Relaxed structures from a DFT study of an O vacancy in amorphous Ga2O3

They can include metastable forms and reference structures, such as a clean host or a free molecule. Learned potentials proposed many of the starting structures, and made any amorphous part.

A periodic cell (Ga72O107, charge +2), relaxed in r2SCAN:
179
Lattice="12.8758 0 0 0 12.8758 0 0 0 12.8758" pbc="T T T"
O 12.812 6.005 0.006
Ga 1.058 7.565 0.135
O 1.759 0.598 0.224
Ga 10.993 1.652 0.177
O 2.711 3.473 0.209
Ga 10.967 9.495 0.164
O 7.791 6.33 0.336
O 2.46 8.856 0.296
O 1.181 10.974 0.322
Ga 1.319 2.289 0.757
O 12.517 8.635 0.826
Ga 4.437 2.863 0.908
O 2.546 6.426 0.907
Ga 3.796 7.792 0.857
Ga 3.209 12.592 0.893
O 11.965 0.338 1.142
O 6.008 4.008 1.097
O 8.382 12.134 1.069
O 10.716 4.334 1.249
Ga 6.582 7.518 1.26
Ga 7.036 10.839 1.263
O 4.452 1.043 1.444
O 9.547 2 1.356
O 7.584 9.058 1.377
Ga 12.118 5.465 1.587
O 10.373 9.42 1.938
Ga 1.297 10.485 2.056
Ga 2.569 5.137 2.236
O 4.832 8.646 2.155
Ga 8.835 0.582 2.272
O 2.953 11.32 2.349
O 5.653 11.482 2.293
O 0.732 4.724 2.461
O 1.05 2.003 2.584
O 3.651 3.597 2.553
O 11.29 6.762 2.595
Ga 11.9 8.492 2.623
O 6.11 6.415 2.691
Ga 5.622 0.405 2.768
O 7.199 1.313 2.835
Ga 9.886 3.344 2.783
Ga 6.759 4.673 2.754
Ga 12.671 0.57 2.881
O 8.604 4.767 2.87
Ga 8.815 9.121 2.852
O 0.977 8.883 2.973
O 11.421 2.202 3.148
Ga 4.346 10.359 3.142
O 0.166 11.524 3.171
Ga 12.864 3.346 3.54
O 3.311 6.292 3.52
O 8.042 10.591 3.555
Ga 9.895 6.029 3.708
O 8.667 7.478 3.679
Ga 4.888 7.415 3.8
O 9.809 12.814 3.774
O 11.087 4.511 4.013
Ga 3.834 2.716 4.173
O 6.101 3.684 4.199
O 4.847 1.117 4.278
O 9.129 2.466 4.357
O 3.694 8.926 4.369
O 11.48 9.17 4.369
Ga 1.921 8.524 4.512
O 12.483 0.804 4.745
Ga 7.335 2.08 4.696
O 6.169 8.524 4.732
Ga 12.595 10.598 4.743
Ga 10.633 1.359 4.796
Ga 8.583 11.805 4.751
O 4.583 11.264 4.854
O 2.57 1.581 5.058
O 7.29 0.218 5.248
O 0.373 3.843 5.287
Ga 7.581 7.486 5.341
Ga 3.656 0.019 5.448
O 3.225 3.989 5.431
Ga 3.13 5.809 5.366
O 10.658 6.519 5.425
O 1.637 6.987 5.432
O 4.995 6.244 5.555
O 1.132 9.729 5.667
Ga 11.774 4.994 5.814
O 7.801 5.635 5.789
Ga 10.639 8.297 5.776
Ga 5.183 9.745 5.81
Ga 6.213 4.59 5.928
O 8.838 8.73 5.941
Ga 1.708 2.838 6.132
O 11.939 11.606 6.116
Ga 0.455 0.043 6.231
O 2.133 12.083 6.189
O 6.944 2.872 6.425
O 9.136 11.428 6.509
O 10.357 1.338 6.71
O 6.541 10.693 6.786
Ga 6.454 12.587 6.822
O 4.692 0.235 7.087
O 0.584 1.606 7.132
O 12.71 6.024 7.234
O 4.448 8.75 7.189
Ga 8.179 9.91 7.167
Ga 1.278 7.137 7.274
O 11.223 9.101 7.3
Ga 1.888 10.434 7.278
O 10.939 4.207 7.371
O 2.915 6.191 7.446
O 6.976 7.418 7.379
Ga 5.133 6.998 7.469
Ga 9.373 0.042 7.658
O 5.218 4.958 7.723
Ga 8.206 6.012 7.675
Ga 11.633 10.867 7.85
O 2.304 3.242 7.864
O 7.624 0.543 7.997
Ga 10.919 2.51 8.078
Ga 7.609 2.552 8.146
O 0.53 11.455 8.144
O 1.328 8.711 8.223
Ga 3.374 4.626 8.263
O 9.789 6.659 8.316
O 3.41 10.808 8.368
O 7.674 4.523 8.6
Ga 11.434 5.675 8.561
Ga 3.839 12.59 8.66
O 8.818 9.395 8.8
O 10.628 12.193 8.767
Ga 1.228 2.042 8.867
Ga 10.422 8.451 8.902
Ga 4.566 9.377 9.043
O 9.274 2.251 9.07
O 2.25 0.467 9.29
O 12.245 2.242 9.314
O 6.153 2.591 9.364
O 4.903 7.486 9.363
Ga 5.938 4.439 9.454
O 11.802 7.401 9.546
O 6.173 10.316 9.642
O 11.599 9.987 9.665
Ga 1.019 12.044 9.822
Ga 0.351 8.938 9.858
O 3.955 4.41 9.979
O 12.207 4.927 10.148
O 4.968 12.757 10.135
Ga 7.827 9.822 10.33
O 1.51 2.912 10.539
O 1.407 10.396 10.537
Ga 10.819 11.658 10.639
Ga 5.778 1.429 10.742
O 8.935 11.215 10.827
Ga 9.023 2.107 10.95
Ga 12.49 3.219 10.905
Ga 5.773 7.278 10.943
O 4.092 9.595 10.885
O 12.588 12.712 10.891
O 6.221 5.447 10.986
O 7.456 8.095 11
Ga 3.132 3.342 11.241
Ga 12.059 6.468 11.208
O 0.706 7.706 11.196
Ga 5.219 11.125 11.178
O 7.459 1.058 11.363
O 10.62 3.011 11.523
O 10.188 6.049 11.682
O 9.954 0.582 11.761
O 9.946 8.701 11.793
O 4.706 2.46 11.856
Ga 2.593 10.212 11.929
O 8.284 3.69 11.981
Ga 8.851 7.308 11.992
Ga 8.294 12.408 12.076
O 6.704 11.149 12.298
O 11.336 11.113 12.37
O 3.82 11.549 12.423
Ga 9.909 4.431 12.479
Ga 6.921 4.752 12.537
O 12.651 2.657 12.723
O 5.287 7.388 12.743
Ga 12.869 12.251 12.697

A periodic cell (Ga72O107, charge +2), relaxed in HSE06:
179
Lattice="12.8758 0 0 0 12.8758 0 0 0 12.8758" pbc="T T T"
O 12.808 6.014 0.007
Ga 1.053 7.568 0.126
O 1.754 0.585 0.244
Ga 10.989 1.648 0.177
O 2.71 3.451 0.202
Ga 10.97 9.489 0.184
O 7.782 6.339 0.326
O 2.464 8.838 0.262
O 1.175 10.964 0.331
Ga 1.313 2.278 0.751
Ga 3.795 7.788 0.846
O 12.519 8.629 0.838
Ga 4.438 2.863 0.903
O 2.546 6.428 0.919
Ga 3.215 12.592 0.891
O 11.968 0.34 1.142
O 6.008 4.014 1.094
O 8.365 12.15 1.069
O 10.726 4.339 1.246
Ga 6.578 7.526 1.253
Ga 7.027 10.85 1.257
O 4.455 1.045 1.44
O 9.556 2.008 1.366
O 7.57 9.069 1.39
Ga 12.123 5.47 1.586
O 10.375 9.412 1.953
O 4.823 8.639 2.149
Ga 1.298 10.505 2.069
Ga 2.568 5.145 2.249
Ga 8.822 0.598 2.268
O 2.962 11.318 2.343
O 5.656 11.486 2.305
O 3.643 3.595 2.547
O 0.732 4.732 2.467
O 1.037 2.014 2.58
O 11.302 6.762 2.601
Ga 11.906 8.491 2.632
Ga 6.774 4.683 2.748
O 6.118 6.422 2.683
Ga 5.616 0.41 2.771
O 7.191 1.315 2.843
Ga 9.894 3.354 2.784
Ga 12.667 0.582 2.881
O 8.619 4.78 2.863
Ga 8.809 9.127 2.853
O 0.979 8.905 2.983
Ga 4.348 10.358 3.144
O 11.421 2.211 3.154
O 0.177 11.539 3.184
Ga 12.857 3.358 3.541
O 3.326 6.285 3.529
O 8.049 10.594 3.565
Ga 9.903 6.036 3.705
O 8.678 7.488 3.69
Ga 4.892 7.415 3.792
O 9.788 12.834 3.772
O 11.091 4.518 4.014
Ga 3.765 2.69 4.153
O 6.147 3.697 4.197
O 4.801 1.112 4.262
O 9.133 2.478 4.356
O 3.7 8.922 4.358
O 11.496 9.17 4.374
Ga 1.931 8.525 4.513
O 12.465 0.802 4.741
Ga 7.343 2.102 4.696
O 6.166 8.51 4.742
Ga 12.611 10.595 4.746
Ga 8.566 11.825 4.745
Ga 10.625 1.366 4.794
O 4.575 11.252 4.86
O 2.539 1.568 5.07
O 7.272 0.235 5.245
O 0.36 3.837 5.291
Ga 7.587 7.487 5.348
O 3.202 3.98 5.409
Ga 3.143 5.803 5.373
O 10.665 6.524 5.419
O 1.66 6.991 5.434
Ga 3.65 0.011 5.455
O 5.002 6.229 5.564
O 1.15 9.73 5.666
Ga 11.771 4.996 5.817
O 7.808 5.643 5.796
Ga 10.638 8.3 5.767
Ga 5.196 9.744 5.814
Ga 6.226 4.596 5.921
O 8.841 8.731 5.949
Ga 1.698 2.844 6.139
O 11.964 11.603 6.12
Ga 0.46 0.056 6.213
O 2.125 12.082 6.191
O 6.949 2.884 6.428
O 9.13 11.446 6.495
O 10.359 1.344 6.714
O 6.552 10.701 6.781
Ga 6.455 12.594 6.821
O 4.689 0.222 7.089
O 0.589 1.602 7.134
O 12.709 6.029 7.228
O 4.472 8.747 7.194
Ga 8.194 9.927 7.159
Ga 1.283 7.128 7.27
O 11.214 9.109 7.292
Ga 1.882 10.434 7.281
O 10.949 4.21 7.376
O 2.906 6.175 7.445
O 6.984 7.406 7.383
Ga 5.15 6.996 7.475
Ga 9.379 0.046 7.654
O 5.214 4.964 7.734
Ga 8.209 6.007 7.678
Ga 11.637 10.867 7.846
O 2.31 3.239 7.864
O 7.631 0.55 7.983
Ga 10.912 2.517 8.084
Ga 7.606 2.557 8.148
O 1.319 8.701 8.218
O 0.529 11.433 8.157
Ga 3.374 4.624 8.271
O 9.792 6.652 8.311
O 3.411 10.801 8.357
O 7.667 4.524 8.599
Ga 11.442 5.678 8.56
Ga 3.832 12.58 8.66
O 8.823 9.398 8.792
O 10.613 12.168 8.765
Ga 1.232 2.037 8.865
Ga 10.421 8.441 8.881
Ga 4.575 9.378 9.044
O 9.269 2.259 9.073
O 2.24 0.453 9.287
O 12.248 2.245 9.307
O 6.153 2.593 9.365
O 4.916 7.493 9.369
Ga 5.935 4.437 9.453
O 11.792 7.397 9.543
O 6.178 10.315 9.648
O 11.598 9.975 9.662
Ga 1.012 12.033 9.825
Ga 0.352 8.932 9.853
O 3.951 4.406 9.983
O 12.205 4.926 10.148
O 4.961 12.759 10.132
Ga 7.83 9.819 10.319
O 1.512 2.907 10.532
O 1.404 10.389 10.541
Ga 10.823 11.61 10.634
Ga 5.777 1.428 10.737
O 8.937 11.202 10.843
Ga 12.491 3.215 10.898
Ga 5.79 7.269 10.941
O 4.09 9.619 10.872
O 12.576 12.681 10.895
Ga 9.024 2.109 10.954
O 6.219 5.439 10.988
O 7.469 8.092 10.992
Ga 3.13 3.336 11.24
Ga 12.054 6.464 11.206
O 0.687 7.703 11.193
Ga 5.218 11.131 11.177
O 7.458 1.057 11.35
O 10.622 3.012 11.52
O 10.188 6.043 11.683
O 9.94 0.596 11.778
O 9.951 8.69 11.825
O 4.702 2.452 11.851
Ga 2.595 10.214 11.926
O 8.291 3.691 11.992
Ga 8.856 7.302 11.99
Ga 8.294 12.413 12.075
O 6.696 11.166 12.3
O 11.326 11.103 12.378
O 3.814 11.55 12.421
Ga 9.919 4.427 12.479
Ga 6.927 4.752 12.538
O 12.65 2.641 12.709
O 5.29 7.401 12.734
Ga 12.857 12.234 12.703

A periodic cell (Ga72O107, charge +2), relaxed in r2SCAN:
179
Lattice="12.8758 0 0 0 12.8758 0 0 0 12.8758" pbc="T T T"
O 1.768 0.733 0.057
Ga 1.096 7.58 0.117
Ga 10.999 9.521 0.148
Ga 11.009 1.766 0.195
O 2.57 3.653 0.342
O 2.494 8.945 0.326
O 1.215 11.036 0.285
O 7.787 6.288 0.372
Ga 1.312 2.369 0.725
Ga 3.817 7.817 0.817
O 12.53 8.612 0.772
O 2.53 6.495 0.855
O 12.013 0.394 1.079
Ga 4.89 3.091 1.146
Ga 7.039 10.789 1.119
O 8.375 12.122 1.055
O 4.737 1.214 1.197
O 10.648 4.357 1.244
Ga 6.601 7.491 1.274
O 6.604 3.84 1.44
O 7.625 9.049 1.398
Ga 12.19 5.343 1.539
O 9.856 1.912 1.72
O 10.479 9.476 1.946
Ga 2.593 4.988 1.96
Ga 1.467 10.545 2.012
O 4.902 8.569 2.144
O 5.703 11.415 2.192
Ga 8.878 0.462 2.372
O 0.787 4.64 2.447
O 0.974 1.995 2.529
Ga 5.625 0.341 2.596
O 3.79 3.567 2.586
O 11.483 6.708 2.596
Ga 11.971 8.489 2.6
O 2.985 11.205 2.643
Ga 12.733 0.487 2.783
O 6.292 6.456 2.825
Ga 8.907 9.201 2.805
O 7.246 1.164 2.919
Ga 9.85 3.392 2.866
Ga 6.948 4.737 2.969
O 0.949 8.97 3.001
O 8.774 4.877 3.145
Ga 4.426 10.281 3.121
O 0.218 11.578 3.133
O 3.369 6.167 3.371
Ga 0.071 3.272 3.634
Ga 10.12 6.057 3.676
O 8.932 7.554 3.664
O 8.104 10.504 3.715
Ga 4.901 7.339 3.807
O 11.272 4.213 3.873
O 9.819 12.711 3.888
O 12.034 1.549 4.148
O 4.899 1.03 4.166
Ga 3.903 2.64 4.17
O 6.173 3.664 4.296
O 9.124 2.438 4.39
O 3.757 8.826 4.385
O 11.485 9.163 4.394
Ga 1.972 8.494 4.474
Ga 12.7 10.561 4.65
Ga 7.308 1.951 4.739
O 6.223 8.453 4.734
O 4.752 11.185 4.833
Ga 10.432 1.255 4.977
O 2.627 1.487 5.039
Ga 8.669 11.642 4.954
Ga 7.706 7.462 5.084
Ga 3.161 5.7 5.185
O 0.554 3.894 5.331
O 7.421 0.124 5.417
O 3.324 3.899 5.449
O 10.858 6.416 5.367
O 1.742 6.936 5.416
Ga 3.775 12.776 5.358
O 4.958 6.229 5.553
O 1.166 9.684 5.65
Ga 10.632 8.237 5.788
Ga 5.256 9.678 5.795
O 12.111 11.869 5.83
Ga 11.963 4.944 5.907
O 7.729 5.739 5.85
Ga 6.241 4.537 6.008
O 8.818 8.528 6.136
Ga 1.824 2.762 6.154
O 2.318 11.976 6.259
O 6.995 2.797 6.455
O 9.491 11.443 6.609
Ga 0.702 12.755 6.608
O 10.346 1.323 6.826
O 6.689 10.537 6.783
Ga 6.523 12.43 6.938
O 4.761 0.13 7.026
O 0.616 1.588 7.098
O 4.481 8.73 7.187
O 11.288 9.161 7.242
O 12.804 6.006 7.276
Ga 1.399 7.073 7.272
Ga 1.916 10.279 7.292
O 11.03 4.178 7.391
Ga 11.322 11.022 7.395
O 3.002 6.156 7.521
Ga 5.013 6.938 7.489
Ga 7.721 9.182 7.556
O 5.289 4.936 7.712
Ga 8.237 6.054 7.696
O 6.926 7.454 7.709
Ga 9.346 0.025 7.822
O 2.413 3.164 7.88
O 0.45 11.398 8.009
O 7.609 0.469 8.132
Ga 7.661 2.531 8.165
Ga 10.968 2.503 8.162
O 9.868 6.696 8.206
O 1.38 8.65 8.224
Ga 3.442 4.575 8.312
O 3.384 10.71 8.407
O 7.755 4.498 8.522
Ga 11.467 5.697 8.566
Ga 3.818 12.502 8.552
O 10.76 12.198 8.754
Ga 10.525 8.521 8.891
Ga 1.337 2.095 8.986
O 8.88 9.346 8.951
O 9.306 2.206 9.114
Ga 4.546 9.3 9.076
O 2.216 0.393 9.184
O 12.348 2.263 9.347
O 6.226 2.619 9.389
O 4.773 7.435 9.409
Ga 6.034 4.476 9.473
O 11.841 7.391 9.528
O 6.264 10.124 9.566
Ga 0.962 11.985 9.722
O 11.639 9.897 9.758
Ga 0.399 8.921 9.862
O 5.132 12.581 9.862
O 4.092 4.407 9.983
O 12.223 4.953 10.136
Ga 7.927 9.854 10.526
O 1.453 10.402 10.5
Ga 5.736 1.314 10.57
O 1.612 3.052 10.608
Ga 10.929 11.484 10.553
O 6.537 5.573 10.847
O 9.02 11.357 10.757
O 12.58 12.679 10.825
Ga 12.565 3.292 10.932
Ga 5.788 7.265 10.922
O 4.12 9.59 10.929
Ga 8.965 2.206 11.007
Ga 5.293 11.067 11.041
O 7.414 8.148 11.097
Ga 12.097 6.474 11.207
O 0.761 7.686 11.181
O 7.38 1.06 11.363
O 4.131 1.717 11.417
Ga 3.339 3.482 11.438
O 10.632 3.124 11.487
O 10.205 6.154 11.695
O 9.864 0.787 11.936
O 9.754 8.846 11.913
O 8.259 3.71 11.996
Ga 8.796 7.323 12.037
Ga 2.632 10.325 11.956
O 6.825 11.024 12.138
Ga 8.369 12.489 12.061
O 3.927 11.686 12.275
O 4.996 3.999 12.439
Ga 9.866 4.519 12.444
O 11.34 11.156 12.371
Ga 6.764 4.691 12.544
Ga 0.018 12.285 12.637
Ga 3.553 0.514 12.738
O 5.302 7.32 12.748
O 12.615 2.763 12.758
O 12.841 5.983 12.859

A periodic cell (Ga72O107, charge +2), relaxed in HSE06:
179
Lattice="12.8758 0 0 0 12.8758 0 0 0 12.8758" pbc="T T T"
O 1.785 0.746 0.064
Ga 1.093 7.591 0.117
Ga 11.004 1.757 0.182
Ga 11.01 9.516 0.172
O 2.53 3.679 0.326
O 2.497 8.95 0.315
O 1.22 11.049 0.298
O 7.774 6.296 0.36
Ga 1.3 2.371 0.716
O 2.525 6.509 0.848
Ga 3.815 7.822 0.809
O 12.549 8.632 0.8
O 12.019 0.397 1.074
Ga 7.036 10.795 1.123
O 8.356 12.14 1.059
O 4.758 1.211 1.197
Ga 4.931 3.081 1.164
O 10.648 4.363 1.217
Ga 6.6 7.499 1.268
O 6.625 3.847 1.443
O 7.62 9.057 1.411
Ga 12.184 5.346 1.542
O 9.848 1.918 1.705
Ga 2.586 4.978 1.917
O 10.485 9.469 1.964
Ga 1.465 10.55 2.021
O 4.898 8.565 2.141
O 5.709 11.41 2.209
Ga 8.86 0.486 2.368
O 0.787 4.644 2.44
O 0.963 2.006 2.522
Ga 5.618 0.332 2.607
O 3.78 3.542 2.564
O 11.492 6.712 2.602
Ga 11.979 8.489 2.616
O 2.989 11.186 2.646
Ga 12.735 0.491 2.779
Ga 9.854 3.404 2.836
O 6.304 6.464 2.818
Ga 8.908 9.196 2.81
O 7.228 1.17 2.933
Ga 6.968 4.751 2.968
O 0.951 8.985 3.03
O 8.791 4.891 3.13
Ga 4.428 10.269 3.127
O 0.227 11.588 3.143
O 3.391 6.15 3.336
Ga 0.058 3.281 3.625
Ga 10.137 6.053 3.68
O 8.949 7.555 3.678
O 8.12 10.497 3.728
O 11.271 4.215 3.824
Ga 4.908 7.335 3.797
O 9.801 12.738 3.88
O 4.828 1.008 4.143
O 12.027 1.552 4.133
Ga 3.799 2.587 4.129
O 6.226 3.68 4.297
O 9.131 2.453 4.373
O 3.763 8.808 4.379
O 11.502 9.16 4.406
Ga 1.983 8.488 4.49
Ga 7.325 1.984 4.738
O 6.225 8.438 4.743
Ga 12.723 10.552 4.652
O 4.744 11.163 4.842
Ga 8.665 11.664 4.941
Ga 10.43 1.274 4.967
O 2.574 1.463 5.048
Ga 3.175 5.678 5.129
Ga 7.713 7.458 5.084
O 0.521 3.884 5.333
O 7.409 0.137 5.406
O 3.282 3.88 5.401
O 10.881 6.412 5.367
O 1.784 6.922 5.431
Ga 3.767 12.754 5.363
O 4.949 6.211 5.549
O 1.182 9.678 5.66
Ga 10.636 8.235 5.786
Ga 5.268 9.668 5.801
O 12.133 11.855 5.835
Ga 11.983 4.963 5.941
O 7.732 5.745 5.857
Ga 6.251 4.542 6.007
O 8.825 8.515 6.136
Ga 1.801 2.763 6.157
O 2.318 11.966 6.271
O 7.004 2.807 6.458
O 9.498 11.465 6.586
Ga 0.71 12.75 6.619
O 10.353 1.336 6.819
O 6.695 10.535 6.79
Ga 6.527 12.431 6.927
O 4.759 0.11 7.025
O 0.624 1.579 7.11
O 4.495 8.729 7.195
O 11.272 9.169 7.241
O 12.822 6.015 7.296
Ga 1.427 7.065 7.287
Ga 1.908 10.275 7.308
O 11.047 4.188 7.407
Ga 11.312 11.025 7.383
Ga 5.001 6.934 7.497
Ga 7.727 9.171 7.542
O 3.021 6.176 7.586
O 5.286 4.934 7.71
Ga 8.237 6.058 7.699
O 6.926 7.452 7.703
Ga 9.352 0.034 7.804
O 2.401 3.182 7.872
O 0.45 11.398 8.017
O 7.617 0.473 8.112
Ga 7.659 2.535 8.165
Ga 10.965 2.512 8.167
O 9.87 6.693 8.204
O 1.369 8.648 8.227
Ga 3.443 4.575 8.325
O 3.382 10.703 8.408
O 7.748 4.505 8.52
Ga 11.473 5.706 8.581
Ga 3.813 12.491 8.551
O 10.739 12.177 8.751
Ga 10.524 8.52 8.887
O 8.874 9.338 8.944
Ga 1.343 2.097 8.983
O 9.302 2.213 9.108
Ga 4.551 9.303 9.085
O 2.213 0.388 9.179
O 12.351 2.268 9.34
O 6.231 2.62 9.389
O 4.798 7.448 9.42
Ga 6.035 4.474 9.468
O 11.829 7.389 9.536
O 6.256 10.138 9.581
Ga 0.958 11.985 9.725
O 11.637 9.887 9.759
Ga 0.397 8.924 9.866
O 5.115 12.587 9.867
O 4.098 4.389 9.987
O 12.223 4.955 10.148
Ga 7.912 9.854 10.506
O 1.447 10.407 10.508
Ga 5.735 1.316 10.562
O 1.617 3.05 10.6
Ga 10.923 11.462 10.555
O 9.019 11.331 10.782
O 12.57 12.66 10.828
Ga 12.57 3.289 10.924
O 6.525 5.564 10.851
Ga 5.807 7.264 10.928
O 4.114 9.612 10.926
Ga 8.96 2.197 11.003
O 7.432 8.151 11.097
Ga 5.286 11.078 11.051
Ga 12.086 6.476 11.214
O 0.74 7.694 11.188
O 7.38 1.051 11.346
O 4.15 1.731 11.433
Ga 3.342 3.486 11.45
O 10.626 3.108 11.477
O 10.193 6.136 11.673
O 9.85 0.783 11.938
O 9.79 8.812 11.945
O 8.256 3.705 11.989
Ga 8.806 7.317 12.038
Ga 2.631 10.336 11.958
O 6.812 11.039 12.15
Ga 8.358 12.484 12.062
O 3.921 11.698 12.276
Ga 9.868 4.506 12.422
O 11.339 11.142 12.373
O 4.987 4.012 12.473
Ga 6.766 4.689 12.544
Ga 0.002 12.267 12.639
Ga 3.563 0.525 12.743
O 12.607 2.749 12.741
O 5.305 7.344 12.744
O 12.822 6.01 12.871

A periodic cell (Ga72O107, charge +2), relaxed in r2SCAN:
179
Lattice="12.8758 0 0 0 12.8758 0 0 0 12.8758" pbc="T T T"
O 0.058 3.1 0.037
O 12.726 6.223 0.027
Ga 1.098 7.643 0.118
O 1.8 0.801 0.203
Ga 11.113 9.514 0.182
O 2.907 3.648 0.252
O 7.908 6.285 0.339
O 2.527 8.952 0.268
O 1.282 11.196 0.302
Ga 11.335 2.237 0.723
O 2.58 6.498 0.789
Ga 3.852 7.838 0.789
Ga 1.534 2.447 0.878
Ga 4.602 2.871 0.931
O 12.018 0.479 1.021
O 12.745 8.905 0.963
O 8.359 12.073 0.987
Ga 3.053 12.605 0.964
O 6.2 3.962 1.083
O 10.753 4.344 1.153
Ga 6.694 7.482 1.219
Ga 6.994 10.825 1.212
O 4.43 1.041 1.408
O 9.53 2.067 1.431
O 7.619 9.071 1.364
Ga 12.204 5.41 1.536
O 10.429 9.39 1.907
Ga 1.171 10.366 1.947
Ga 2.682 5.104 2.028
O 4.841 8.645 2.134
Ga 8.879 0.512 2.169
O 5.598 11.458 2.228
O 0.835 4.802 2.447
O 2.844 11.266 2.365
O 3.903 3.696 2.54
O 11.738 2.376 2.637
O 11.391 6.723 2.568
O 1.588 2.294 2.748
Ga 6.889 4.65 2.735
O 6.224 6.393 2.666
Ga 11.939 8.464 2.682
Ga 5.553 0.38 2.756
O 7.202 1.191 2.782
Ga 8.868 9.236 2.828
Ga 12.008 0.228 2.873
Ga 9.98 3.228 2.981
O 8.73 4.707 2.966
O 1.004 8.822 3.069
Ga 4.282 10.345 3.094
O 0.017 11.382 3.119
O 10.203 12.77 3.317
O 3.365 6.289 3.368
Ga 0.144 3.344 3.533
O 8.029 10.675 3.539
O 8.809 7.516 3.584
Ga 10.026 5.996 3.66
Ga 4.906 7.378 3.702
Ga 3.195 2.455 3.811
O 11.117 4.423 4.041
O 4.475 1.052 4.104
O 6.396 3.648 4.226
O 9.256 2.161 4.417
O 3.74 8.89 4.37
O 11.411 9.133 4.385
Ga 7.419 2.05 4.521
O 12.28 0.896 4.636
Ga 1.978 8.445 4.553
O 6.184 8.373 4.678
Ga 12.611 10.496 4.77
O 4.612 11.227 4.804
Ga 10.389 0.7 5.086
Ga 3.167 5.625 5.116
Ga 7.687 7.418 5.09
O 6.931 0.306 5.216
O 2.246 1.392 5.176
O 3.087 3.817 5.225
Ga 7.818 11.452 5.157
O 0.368 3.838 5.304
O 10.703 6.483 5.395
Ga 3.624 12.811 5.414
O 4.958 6.087 5.536
O 1.817 6.876 5.467
O 1.121 9.602 5.7
Ga 5.196 9.678 5.71
O 7.747 5.675 5.842
Ga 10.554 8.265 5.798
Ga 6.196 4.547 5.926
Ga 11.793 4.957 5.854
Ga 0.592 0.212 5.962
O 9.338 12.122 5.954
O 8.743 8.552 6.102
O 12.074 11.68 6.057
O 2.127 11.969 6.124
Ga 1.672 2.858 6.202
O 6.804 10.48 6.409
O 6.878 2.722 6.552
Ga 6.315 0.859 6.849
O 10.392 1.385 6.887
O 4.561 0.434 7.081
O 0.535 1.592 7.189
O 12.806 5.99 7.243
O 4.53 8.719 7.155
O 11.282 9.15 7.213
Ga 1.384 7.088 7.298
Ga 1.894 10.4 7.258
O 11.012 4.212 7.438
Ga 4.98 6.913 7.515
Ga 9.33 0.046 7.642
O 3.027 6.239 7.649
Ga 7.542 9.173 7.56
O 5.24 4.894 7.735
Ga 8.272 6.068 7.663
O 6.892 7.375 7.655
Ga 11.68 10.909 7.778
O 2.336 3.242 7.895
O 7.661 0.685 8.086
Ga 11.063 2.516 8.157
O 9.887 6.663 8.229
O 1.43 8.684 8.226
O 0.569 11.372 8.162
Ga 7.833 2.696 8.312
Ga 3.389 4.615 8.344
O 3.49 10.809 8.278
O 7.724 4.579 8.582
Ga 11.54 5.669 8.61
Ga 3.866 12.577 8.643
O 10.495 12.032 8.706
Ga 10.528 8.47 8.805
O 8.902 9.288 8.812
Ga 1.275 2.024 8.918
Ga 4.605 9.374 9.007
O 6.428 9.95 9.105
O 9.433 2.379 9.22
O 2.303 0.453 9.305
O 12.358 2.332 9.426
O 6.25 2.611 9.388
Ga 5.98 4.445 9.461
O 11.881 7.411 9.475
O 4.835 7.487 9.457
O 11.652 9.981 9.634
Ga 0.407 8.977 9.814
Ga 1.049 12.034 9.785
O 4.049 4.413 10.023
O 5.092 12.753 10.069
O 12.278 5.011 10.264
Ga 7.848 9.732 10.29
O 1.51 10.41 10.496
O 1.63 2.915 10.589
Ga 10.817 11.643 10.608
Ga 5.888 1.447 10.761
O 4.244 9.799 10.821
O 12.616 12.731 10.804
Ga 5.859 7.246 10.933
Ga 9.207 1.949 11.044
Ga 12.642 3.326 11.012
O 6.335 5.433 10.988
O 9.044 10.837 11.042
O 7.563 8.062 11.078
Ga 11.918 6.671 11.248
O 0.671 7.837 11.224
Ga 3.237 3.359 11.291
Ga 5.155 11.327 11.299
O 7.507 0.984 11.415
O 10.068 5.864 11.364
O 9.934 0.299 11.451
O 10.814 2.816 11.746
O 4.795 2.448 11.872
O 8.372 3.576 11.911
Ga 2.621 10.307 11.919
Ga 8.976 7.223 11.959
O 10.502 8.22 11.956
Ga 8.357 12.278 11.993
O 6.703 11.059 12.192
O 11.438 11.093 12.332
Ga 9.971 4.37 12.366
Ga 7.074 4.692 12.505
O 3.791 11.66 12.471
Ga 12.856 12.361 12.611
O 5.371 7.409 12.728
